Relaxed structures: P4/mbm Ta3B2(100) on P63/mmc Ti2AlN(10-10)

4 cells of Ta3B2(100) on 2 of Ti2AlN(10-10), with [010] along [1-210]; the film is strained by +3.7% and −3.5% in the plane and −0.1% along its normal. The learned potential PET-MAD placed the film on the substrate, for up to three pairs of terminations. DFT then relaxed up to 6 Å on each side of the interface, with the rest of the substrate held and the rest of the film rigid, and the same atoms of each slab alone.

The interface (20 Al, 32 B, 20 N, 48 Ta and 40 Ti atoms), relaxed in r2SCAN+rVV10:
160
Lattice="5.9503 0 0 0 13.6051 0 0 0 38.4" pbc="T T F"
Al 0.002 10.201 6.614
Al 2.977 10.201 6.614
Ti 1.49 7.944 7.346
Ti 4.465 7.944 7.346
Ti 1.492 12.457 7.349
Ti 4.468 12.457 7.349
N 0.001 0.047 7.972
N 2.977 0.047 7.972
N 0.003 6.752 7.973
N 2.978 6.752 7.973
Ti 1.489 1.142 8.887
Ti 4.464 1.142 8.887
Ti 1.491 5.659 8.887
Ti 4.466 5.659 8.887
Al 1.489 10.204 8.994
Al 4.464 10.204 8.994
Al 0.003 3.402 9.772
Al 2.978 3.402 9.772
Ti 0.001 7.959 9.774
Ti 2.976 7.959 9.774
Ti 0 12.447 9.775
Ti 2.975 12.447 9.775
N 1.488 0.016 10.615
N 4.463 0.016 10.615
N 1.488 6.785 10.615
N 4.463 6.785 10.615
Ti 0.001 1.163 11.481
Ti 2.976 1.163 11.481
Ti 0.001 5.64 11.48
Ti 2.976 5.64 11.48
Al 0 10.204 11.481
Al 2.975 10.204 11.481
Al 1.488 3.401 12.323
Al 4.463 3.401 12.323
Ti 1.488 7.973 12.323
Ti 4.463 7.973 12.323
Ti 1.488 12.435 12.323
Ti 4.463 12.435 12.323
N 0 0 13.182
N 2.975 0 13.182
N 0 6.803 13.182
N 2.975 6.803 13.182
Ti 1.487 1.11 14.026
Ti 1.487 5.692 14.026
Al 4.447 10.204 14.045
Ti 4.453 1.185 14.057
Ti 4.454 5.618 14.057
Al 1.49 10.204 14.064
Al 0.135 3.401 14.613
Al 2.817 3.401 14.685
Ti 2.983 7.994 14.931
Ti 5.935 8.012 14.909
Ti 2.983 12.414 14.931
Ti 5.935 12.396 14.909
N 1.498 6.884 15.776
N 4.439 6.895 15.799
N 1.498 13.524 15.777
N 4.439 13.513 15.799
Ti 5.942 1.075 16.467
Al 4.518 3.401 16.544
Ti 5.942 5.728 16.467
Ti 2.948 1.191 16.577
Ti 2.949 5.612 16.576
Al 0.018 10.204 16.732
Al 3.002 10.204 16.78
Al 0.899 3.401 17.289
Ti 1.525 7.898 17.611
Ti 1.525 12.51 17.611
Ti 4.457 7.923 17.708
Ti 4.456 12.485 17.709
N 0.028 0.052 18.285
N 0.028 6.751 18.285
Al 2.99 3.401 18.357
N 3.001 0.083 18.48
N 3.002 6.72 18.48
Ti 4.608 1.398 18.893
Ti 4.608 5.405 18.893
Ti 1.436 1.295 19.013
Ti 1.437 5.508 19.013
Al 0.345 3.402 20.125
Ta 3.07 10.204 20.626
Ta 3.087 6.894 20.715
Ta 3.087 13.515 20.715
Ta 3.217 3.402 20.876
B 1.604 1.707 21.276
B 1.604 5.097 21.276
B 1.623 8.555 21.275
B 1.623 11.854 21.275
Ta 5.199 8.53 21.497
Ta 5.199 11.879 21.496
Ta 5.181 1.607 21.685
Ta 5.181 5.197 21.685
B 2.945 8.556 22.448
B 2.945 11.853 22.448
B 2.893 1.659 22.492
B 2.893 5.144 22.492
Ta 1.119 10.205 22.838
Ta 1.121 3.402 22.923
Ta 1.127 6.838 22.871
Ta 1.127 13.571 22.871
Ta 4.141 6.842 23.727
Ta 4.152 10.204 23.685
Ta 4.141 13.567 23.727
Ta 4.135 3.402 23.756
B 5.811 1.687 24.15
B 5.811 5.117 24.15
B 5.823 8.515 24.132
B 5.823 11.894 24.132
Ta 2.21 1.681 24.839
Ta 2.21 5.122 24.839
Ta 2.212 8.522 24.822
Ta 2.212 11.887 24.822
B 4.538 1.69 25.475
B 4.538 5.114 25.475
B 4.543 8.516 25.458
B 4.543 11.893 25.458
Ta 0.289 0.001 25.916
Ta 0.289 3.402 25.916
Ta 0.289 6.804 25.916
Ta 0.289 10.205 25.916
Ta 3.265 0 26.812
Ta 3.265 3.401 26.812
Ta 3.265 6.803 26.812
Ta 3.265 10.204 26.812
B 1.562 1.7 27.25
B 1.562 5.102 27.25
B 1.562 8.503 27.25
B 1.562 11.904 27.25
Ta 5.191 1.7 27.884
Ta 5.191 5.102 27.884
Ta 5.191 8.503 27.884
Ta 5.191 11.904 27.884
B 2.86 1.702 28.567
B 2.86 5.103 28.567
B 2.86 8.505 28.567
B 2.86 11.906 28.567
Ta 1.167 0 29.013
Ta 1.167 3.401 29.013
Ta 1.167 6.802 29.013
Ta 1.167 10.204 29.013
Ta 4.13 0 29.841
Ta 4.13 3.401 29.841
Ta 4.13 6.803 29.841
Ta 4.13 10.204 29.841
B 5.904 1.7 30.247
B 5.904 5.101 30.247
B 5.904 8.503 30.247
B 5.904 11.904 30.247
Ta 2.232 1.697 31.132
Ta 2.232 5.098 31.132
Ta 2.232 8.5 31.132
Ta 2.232 11.901 31.132
B 4.599 1.701 31.437
B 4.599 5.102 31.437
B 4.599 8.503 31.437
B 4.599 11.905 31.437
Ta 0.111 -0.001 31.899
Ta 0.111 3.401 31.899
Ta 0.111 6.802 31.899
Ta 0.111 10.203 31.899

The strained slab of P4/mbm Ta3B2(100) alone (32 B and 48 Ta atoms), relaxed in r2SCAN+rVV10:
80
Lattice="5.9503 0 0 0 13.6051 0 0 0 25.6" pbc="T T F"
Ta 3.02 0.002 7.256
Ta 3.02 3.404 7.256
Ta 3.02 6.805 7.256
Ta 3.02 10.206 7.256
B 1.588 1.703 7.722
B 1.588 5.104 7.722
B 1.588 8.505 7.722
B 1.588 11.907 7.722
Ta 5.14 1.703 8.023
Ta 5.14 5.104 8.023
Ta 5.14 8.505 8.022
Ta 5.14 11.907 8.022
B 2.876 1.703 8.925
B 2.876 5.104 8.925
B 2.876 8.505 8.925
B 2.876 11.907 8.925
Ta 1.039 0.002 9.308
Ta 1.039 3.404 9.308
Ta 1.039 6.805 9.308
Ta 1.039 10.206 9.308
Ta 4.068 0.002 10.151
Ta 4.068 3.404 10.151
Ta 4.068 6.805 10.151
Ta 4.068 10.206 10.151
B 5.73 1.703 10.577
B 5.73 5.104 10.577
B 5.73 8.506 10.577
B 5.73 11.907 10.577
Ta 2.124 1.703 11.267
Ta 2.124 5.104 11.267
Ta 2.124 8.505 11.267
Ta 2.124 11.907 11.267
B 4.451 1.703 11.905
B 4.451 5.104 11.905
B 4.451 8.505 11.905
B 4.451 11.907 11.905
Ta 0.205 0.003 12.352
Ta 0.205 3.404 12.352
Ta 0.205 6.805 12.352
Ta 0.205 10.207 12.352
Ta 3.181 0.002 13.249
Ta 3.181 3.403 13.249
Ta 3.181 6.804 13.249
Ta 3.181 10.206 13.249
B 1.478 1.702 13.686
B 1.478 5.103 13.686
B 1.478 8.505 13.686
B 1.478 11.906 13.686
Ta 5.107 1.702 14.321
Ta 5.107 5.103 14.321
Ta 5.107 8.505 14.321
Ta 5.107 11.906 14.321
B 2.777 1.704 15.003
B 2.777 5.105 15.003
B 2.777 8.506 15.003
B 2.777 11.908 15.003
Ta 1.083 0.001 15.45
Ta 1.083 3.403 15.45
Ta 1.083 6.804 15.45
Ta 1.083 10.205 15.45
Ta 4.046 0.002 16.277
Ta 4.046 3.403 16.277
Ta 4.046 6.804 16.277
Ta 4.046 10.206 16.277
B 5.82 1.702 16.683
B 5.82 5.103 16.683
B 5.82 8.504 16.683
B 5.82 11.906 16.683
Ta 2.148 1.699 17.568
Ta 2.148 5.1 17.568
Ta 2.148 8.502 17.568
Ta 2.148 11.903 17.568
B 4.515 1.703 17.873
B 4.515 5.104 17.873
B 4.515 8.505 17.873
B 4.515 11.906 17.873
Ta 0.027 0.001 18.335
Ta 0.027 3.402 18.335
Ta 0.027 6.804 18.335
Ta 0.027 10.205 18.335

The interface (20 Al, 32 B, 20 N, 48 Ta and 40 Ti atoms), relaxed in r2SCAN+rVV10:
160
Lattice="5.9503 0 0 0 13.6051 0 0 0 38.4" pbc="T T F"
Al 0.002 10.201 6.556
Al 2.977 10.201 6.556
Ti 1.49 7.944 7.287
Ti 4.465 7.944 7.287
Ti 1.492 12.457 7.29
Ti 4.468 12.457 7.29
N 0.001 0.047 7.914
N 2.977 0.047 7.914
N 0.003 6.752 7.915
N 2.978 6.752 7.915
Ti 1.489 1.142 8.828
Ti 4.464 1.142 8.828
Ti 1.491 5.659 8.829
Ti 4.466 5.659 8.829
Al 1.489 10.204 8.936
Al 4.464 10.204 8.936
Al 0.003 3.402 9.714
Al 2.978 3.402 9.714
Ti 0.001 7.959 9.715
Ti 2.976 7.959 9.715
Ti 0 12.447 9.716
Ti 2.975 12.447 9.716
N 1.488 0.016 10.557
N 4.463 0.016 10.557
N 1.488 6.785 10.557
N 4.463 6.785 10.557
Ti 0.001 1.163 11.423
Ti 2.976 1.163 11.423
Ti 0.001 5.64 11.422
Ti 2.976 5.64 11.422
Al 0 10.204 11.423
Al 2.975 10.204 11.423
Al 1.488 3.401 12.265
Al 4.463 3.401 12.265
Ti 1.488 7.973 12.265
Ti 4.463 7.973 12.265
Ti 1.488 12.435 12.265
Ti 4.463 12.435 12.265
N 0 0 13.124
N 2.975 0 13.124
N 0 6.803 13.124
N 2.975 6.803 13.124
Ti 4.458 1.11 13.976
Ti 1.487 1.183 14.013
Ti 1.487 5.62 14.013
Ti 4.458 5.693 13.976
Al 1.492 10.204 13.995
Al 4.465 10.204 14.003
Al 5.778 3.401 14.431
Al 3.121 3.401 14.544
Ti 0.001 7.996 14.856
Ti 2.979 7.993 14.872
Ti 0.001 12.411 14.856
Ti 2.979 12.414 14.872
N 1.5 6.874 15.735
N 4.458 6.866 15.741
N 1.5 13.534 15.734
N 4.458 13.542 15.741
Al 1.333 3.401 16.274
Ti 0.002 1.107 16.48
Ti 2.974 1.169 16.532
Ti 2.974 5.633 16.532
Ti 0.003 5.695 16.48
Al 0.021 10.204 16.659
Al 2.988 10.204 16.788
Al 4.673 3.401 16.974
Ti 1.507 7.89 17.518
Ti 1.508 12.518 17.516
Ti 4.471 7.93 17.597
Ti 4.471 12.476 17.597
N 0.024 0.056 18.253
Al 2.513 3.401 18.291
N 0.023 6.744 18.253
N 2.969 0.063 18.363
N 2.969 6.739 18.363
Ti 4.484 1.403 18.872
Ti 4.485 5.399 18.872
Ti 1.414 1.085 19.378
Ti 1.415 5.716 19.378
Al 0.123 3.401 19.572
Ta 3.409 10.204 20.277
Ta 3.424 7.112 20.494
Ta 3.424 13.295 20.495
Ta 3.465 3.401 20.609
B 1.284 0.012 21.396
B 1.276 3.401 21.448
B 1.284 6.792 21.394
B 1.37 10.205 21.375
Ta 5.517 8.562 21.581
Ta 5.516 11.846 21.582
Ta 5.444 1.643 21.657
Ta 5.445 5.159 21.657
Ta 2.5 1.673 22.565
Ta 2.5 5.13 22.564
Ta 2.527 8.535 22.577
Ta 2.528 11.873 22.578
B 4.215 6.852 22.902
B 4.241 10.204 22.885
B 4.215 13.556 22.902
B 4.193 3.401 22.964
Ta 0.551 3.401 23.646
Ta 0.56 6.834 23.636
Ta 0.571 10.204 23.615
Ta 0.56 13.573 23.637
B 2.897 3.401 24.296
B 2.912 6.821 24.301
B 2.923 10.204 24.301
B 2.912 13.587 24.301
Ta 4.612 1.691 24.727
Ta 4.611 5.112 24.727
Ta 4.619 8.512 24.726
Ta 4.62 11.895 24.726
Ta 1.643 1.698 25.621
Ta 1.643 5.105 25.621
Ta 1.643 8.505 25.625
Ta 1.643 11.903 25.625
B 5.889 -0.001 26.047
B 5.889 3.4 26.047
B 5.889 6.802 26.047
B 5.889 10.203 26.047
Ta 3.56 0 26.711
Ta 3.56 3.401 26.711
Ta 3.56 6.802 26.711
Ta 3.56 10.204 26.711
B 1.236 0.002 27.358
B 1.236 3.403 27.358
B 1.236 6.804 27.358
B 1.236 10.205 27.358
Ta 5.465 1.701 27.804
Ta 5.465 5.103 27.804
Ta 5.465 8.504 27.804
Ta 5.465 11.905 27.804
Ta 2.524 1.7 28.683
Ta 2.524 5.101 28.683
Ta 2.524 8.503 28.683
Ta 2.524 11.904 28.683
B 4.216 -0.001 29.16
B 4.216 3.401 29.16
B 4.216 6.802 29.16
B 4.216 10.203 29.16
Ta 0.6 -0.001 29.738
Ta 0.6 3.401 29.738
Ta 0.6 6.802 29.738
Ta 0.6 10.203 29.738
B 2.892 3.397 30.434
B 2.892 6.798 30.434
B 2.892 10.199 30.434
B 2.892 13.601 30.434
Ta 4.598 1.7 30.929
Ta 4.598 5.101 30.929
Ta 4.598 8.502 30.929
Ta 4.598 11.903 30.929
Ta 1.593 1.7 31.727
Ta 1.593 5.102 31.727
Ta 1.593 8.503 31.727
Ta 1.593 11.904 31.727
B 0.045 0.001 31.914
B 0.045 3.402 31.914
B 0.045 6.803 31.914
B 0.045 10.204 31.914

The strained slab of P4/mbm Ta3B2(100) alone (32 B and 48 Ta atoms), relaxed in r2SCAN+rVV10:
80
Lattice="5.9503 0 0 0 13.6051 0 0 0 25.6" pbc="T T F"
Ta 3.38 0 7.13
Ta 3.38 3.402 7.13
Ta 3.38 6.803 7.13
Ta 3.38 10.204 7.13
B 1.262 0.001 7.948
B 1.262 3.402 7.948
B 1.262 6.803 7.948
B 1.262 10.204 7.948
Ta 5.449 1.701 8.158
Ta 5.449 5.103 8.158
Ta 5.449 8.504 8.158
Ta 5.449 11.905 8.158
Ta 2.474 1.701 9.098
Ta 2.474 5.102 9.098
Ta 2.474 8.504 9.098
Ta 2.474 11.905 9.098
B 4.174 0 9.436
B 4.174 3.402 9.436
B 4.174 6.803 9.436
B 4.174 10.204 9.436
Ta 0.509 0.001 10.171
Ta 0.509 3.402 10.171
Ta 0.509 6.803 10.171
Ta 0.509 10.204 10.171
B 2.869 0.001 10.856
B 2.869 3.402 10.856
B 2.869 6.803 10.856
B 2.869 10.204 10.856
Ta 4.574 1.701 11.263
Ta 4.574 5.102 11.263
Ta 4.574 8.504 11.263
Ta 4.574 11.905 11.263
Ta 1.601 1.701 12.162
Ta 1.601 5.103 12.162
Ta 1.601 8.504 12.162
Ta 1.601 11.905 12.162
B 5.845 0 12.587
B 5.845 3.401 12.587
B 5.845 6.802 12.587
B 5.845 10.204 12.587
Ta 3.517 0.001 13.251
Ta 3.517 3.402 13.251
Ta 3.517 6.803 13.251
Ta 3.517 10.204 13.251
B 1.192 0.002 13.898
B 1.192 3.404 13.898
B 1.192 6.805 13.898
B 1.192 10.206 13.898
Ta 5.422 1.702 14.344
Ta 5.422 5.103 14.344
Ta 5.422 8.505 14.344
Ta 5.422 11.906 14.344
Ta 2.48 1.701 15.223
Ta 2.48 5.102 15.223
Ta 2.48 8.503 15.223
Ta 2.48 11.905 15.223
B 4.172 0 15.699
B 4.172 3.401 15.699
B 4.172 6.803 15.699
B 4.172 10.204 15.699
Ta 0.557 0 16.278
Ta 0.557 3.401 16.278
Ta 0.557 6.803 16.278
Ta 0.557 10.204 16.278
B 2.849 3.398 16.973
B 2.849 6.799 16.973
B 2.849 10.2 16.973
B 2.849 13.601 16.973
Ta 4.554 1.7 17.468
Ta 4.554 5.102 17.468
Ta 4.554 8.503 17.468
Ta 4.554 11.904 17.468
Ta 1.55 1.701 18.267
Ta 1.55 5.102 18.267
Ta 1.55 8.504 18.267
Ta 1.55 11.905 18.267
B 0.002 0.001 18.454
B 0.002 3.402 18.454
B 0.002 6.804 18.454
B 0.002 10.205 18.454

The interface (20 Al, 32 B, 20 N, 48 Ta and 40 Ti atoms), relaxed in r2SCAN+rVV10:
160
Lattice="5.9503 0 0 0 13.6051 0 0 0 38.4" pbc="T T F"
Al 0.002 10.201 6.589
Al 2.977 10.201 6.589
Ti 1.49 7.944 7.32
Ti 4.465 7.944 7.32
Ti 1.492 12.457 7.323
Ti 4.468 12.457 7.323
N 0.001 0.047 7.946
N 2.977 0.047 7.946
N 0.003 6.752 7.947
N 2.978 6.752 7.947
Ti 1.489 1.142 8.861
Ti 4.464 1.142 8.861
Ti 1.491 5.659 8.861
Ti 4.466 5.659 8.861
Al 1.489 10.204 8.968
Al 4.464 10.204 8.968
Al 0.003 3.402 9.746
Al 2.978 3.402 9.746
Ti 0.001 7.959 9.748
Ti 2.976 7.959 9.748
Ti 0 12.447 9.749
Ti 2.975 12.447 9.749
N 1.488 0.016 10.59
N 4.463 0.016 10.59
N 1.488 6.785 10.589
N 4.463 6.785 10.589
Ti 0.001 1.163 11.456
Ti 2.976 1.163 11.456
Ti 0.001 5.64 11.454
Ti 2.976 5.64 11.454
Al 0 10.204 11.455
Al 2.975 10.204 11.455
Al 1.488 3.401 12.297
Al 4.463 3.401 12.297
Ti 1.488 7.973 12.297
Ti 4.463 7.973 12.297
Ti 1.488 12.435 12.297
Ti 4.463 12.435 12.297
N 0 0 13.156
N 2.975 0 13.156
N 0 6.803 13.156
N 2.975 6.803 13.156
Ti 1.491 1.14 14.038
Ti 4.459 1.158 13.99
Ti 4.459 5.644 13.989
Ti 1.492 5.662 14.038
Al 1.486 10.204 14.045
Al 4.456 10.204 14.043
Al 5.93 3.401 14.514
Al 2.979 3.401 14.628
Ti 3.001 7.98 14.927
Ti 5.929 7.987 14.902
Ti 3.001 12.428 14.928
Ti 5.929 12.421 14.903
N 4.455 6.838 15.715
N 4.455 13.569 15.716
N 1.505 6.906 15.78
N 1.505 13.502 15.78
Ti 0.002 1.081 16.486
Ti 0.002 5.722 16.486
Ti 2.979 1.152 16.562
Ti 2.979 5.651 16.562
Al 1.286 3.402 16.69
Al 4.6 3.402 16.74
Al 0.035 10.204 16.688
Al 3.072 10.204 16.774
Ti 1.524 7.89 17.605
Ti 1.523 12.518 17.606
Ti 4.515 8.177 18.143
Ti 4.515 12.234 18.139
N 0.069 0.037 18.262
N 0.069 6.768 18.262
Al 2.88 3.403 18.475
N 2.971 6.827 18.506
N 2.971 13.584 18.506
Ti 4.51 1.253 18.748
Ti 4.509 5.552 18.748
Al 5.802 3.403 19.176
Ti 1.431 1.262 19.278
Ti 1.431 5.543 19.279
B 4.955 8.559 20.474
B 4.955 11.851 20.474
B 5.282 1.771 20.653
B 5.282 5.034 20.653
Ta 3.409 10.205 20.689
Ta 3.35 6.913 20.785
Ta 3.35 13.497 20.785
Ta 3.508 3.403 20.908
Ta 0.476 10.205 21.533
Ta 0.474 6.866 21.627
Ta 0.474 13.544 21.627
Ta 0.629 3.403 21.785
B 2.239 1.666 22.101
B 2.239 5.14 22.101
B 2.189 8.534 22.098
B 2.189 11.877 22.098
Ta 4.536 1.673 22.808
Ta 4.535 5.133 22.808
Ta 4.509 8.558 22.753
Ta 4.509 11.853 22.753
B 0.914 1.663 23.402
B 0.914 5.142 23.402
B 0.888 8.532 23.363
B 0.888 11.879 23.363
Ta 2.582 10.205 23.828
Ta 2.629 3.403 23.9
Ta 2.593 6.839 23.851
Ta 2.593 13.571 23.851
Ta 5.594 6.829 24.741
Ta 5.599 10.205 24.737
Ta 5.594 13.582 24.741
Ta 5.604 3.403 24.767
B 3.883 1.693 25.19
B 3.883 5.112 25.19
B 3.876 8.511 25.174
B 3.876 11.899 25.174
Ta 1.544 1.701 25.843
Ta 1.544 5.102 25.843
Ta 1.544 8.504 25.843
Ta 1.544 11.905 25.843
B 5.166 1.705 26.509
B 5.166 5.106 26.509
B 5.166 8.508 26.509
B 5.166 11.909 26.509
Ta 3.461 0.002 26.923
Ta 3.461 3.403 26.923
Ta 3.461 6.804 26.923
Ta 3.461 10.205 26.923
Ta 0.487 0.002 27.825
Ta 0.487 3.403 27.825
Ta 0.487 6.804 27.825
Ta 0.487 10.206 27.825
B 2.185 1.701 28.239
B 2.185 5.103 28.239
B 2.185 8.504 28.239
B 2.185 11.905 28.239
Ta 4.535 1.7 28.913
Ta 4.535 5.102 28.913
Ta 4.535 8.503 28.913
Ta 4.535 11.904 28.913
B 0.879 1.7 29.62
B 0.879 5.101 29.62
B 0.879 8.503 29.62
B 0.879 11.904 29.62
Ta 2.569 3.399 29.996
Ta 2.569 6.801 29.996
Ta 2.569 10.202 29.996
Ta 2.569 13.603 29.996
Ta 5.561 0.001 30.89
Ta 5.561 3.402 30.89
Ta 5.561 6.804 30.89
Ta 5.561 10.205 30.89
B 3.792 1.699 31.12
B 3.792 5.1 31.12
B 3.792 8.502 31.12
B 3.792 11.903 31.12
Ta 1.665 1.7 31.943
Ta 1.665 5.101 31.943
Ta 1.665 8.502 31.943
Ta 1.665 11.904 31.943

The strained slab of P4/mbm Ta3B2(100) alone (32 B and 48 Ta atoms), relaxed in r2SCAN+rVV10:
80
Lattice="5.9503 0 0 0 13.6051 0 0 0 25.6" pbc="T T F"
B 5.101 1.706 7.108
B 5.101 5.107 7.108
B 5.101 8.508 7.108
B 5.101 11.909 7.108
Ta 3.56 0.005 7.347
Ta 3.56 3.406 7.347
Ta 3.56 6.808 7.347
Ta 3.56 10.209 7.347
Ta 0.552 0.005 8.121
Ta 0.552 3.406 8.121
Ta 0.552 6.807 8.121
Ta 0.552 10.209 8.121
B 2.259 1.705 8.607
B 2.259 5.107 8.607
B 2.259 8.508 8.607
B 2.259 11.909 8.607
Ta 4.561 1.706 9.311
Ta 4.561 5.107 9.311
Ta 4.561 8.508 9.311
Ta 4.561 11.909 9.311
B 0.939 1.706 9.868
B 0.939 5.107 9.868
B 0.939 8.508 9.868
B 0.939 11.909 9.868
Ta 2.619 0.005 10.364
Ta 2.619 3.406 10.364
Ta 2.619 6.807 10.364
Ta 2.619 10.209 10.364
Ta 5.637 0.005 11.258
Ta 5.637 3.406 11.258
Ta 5.637 6.808 11.258
Ta 5.637 10.209 11.258
B 3.91 1.706 11.693
B 3.91 5.107 11.693
B 3.91 8.508 11.693
B 3.91 11.909 11.693
Ta 1.577 1.705 12.353
Ta 1.577 5.106 12.353
Ta 1.577 8.507 12.353
Ta 1.577 11.908 12.353
B 5.199 1.709 13.019
B 5.199 5.11 13.019
B 5.199 8.511 13.019
B 5.199 11.912 13.019
Ta 3.494 0.005 13.434
Ta 3.494 3.406 13.434
Ta 3.494 6.808 13.434
Ta 3.494 10.209 13.434
Ta 0.52 0.005 14.335
Ta 0.52 3.406 14.335
Ta 0.52 6.808 14.335
Ta 0.52 10.209 14.335
B 2.219 1.705 14.749
B 2.219 5.106 14.749
B 2.219 8.508 14.749
B 2.219 11.909 14.749
Ta 4.568 1.704 15.424
Ta 4.568 5.105 15.424
Ta 4.568 8.506 15.424
Ta 4.568 11.908 15.424
B 0.912 1.704 16.131
B 0.912 5.105 16.131
B 0.912 8.506 16.131
B 0.912 11.907 16.131
Ta 2.602 0.002 16.506
Ta 2.602 3.403 16.506
Ta 2.602 6.804 16.506
Ta 2.602 10.206 16.506
Ta 5.594 0.005 17.4
Ta 5.594 3.406 17.4
Ta 5.594 6.807 17.4
Ta 5.594 10.209 17.4
B 3.825 1.703 17.63
B 3.825 5.104 17.63
B 3.825 8.505 17.63
B 3.825 11.906 17.63
Ta 1.698 1.704 18.453
Ta 1.698 5.105 18.453
Ta 1.698 8.506 18.453
Ta 1.698 11.907 18.453
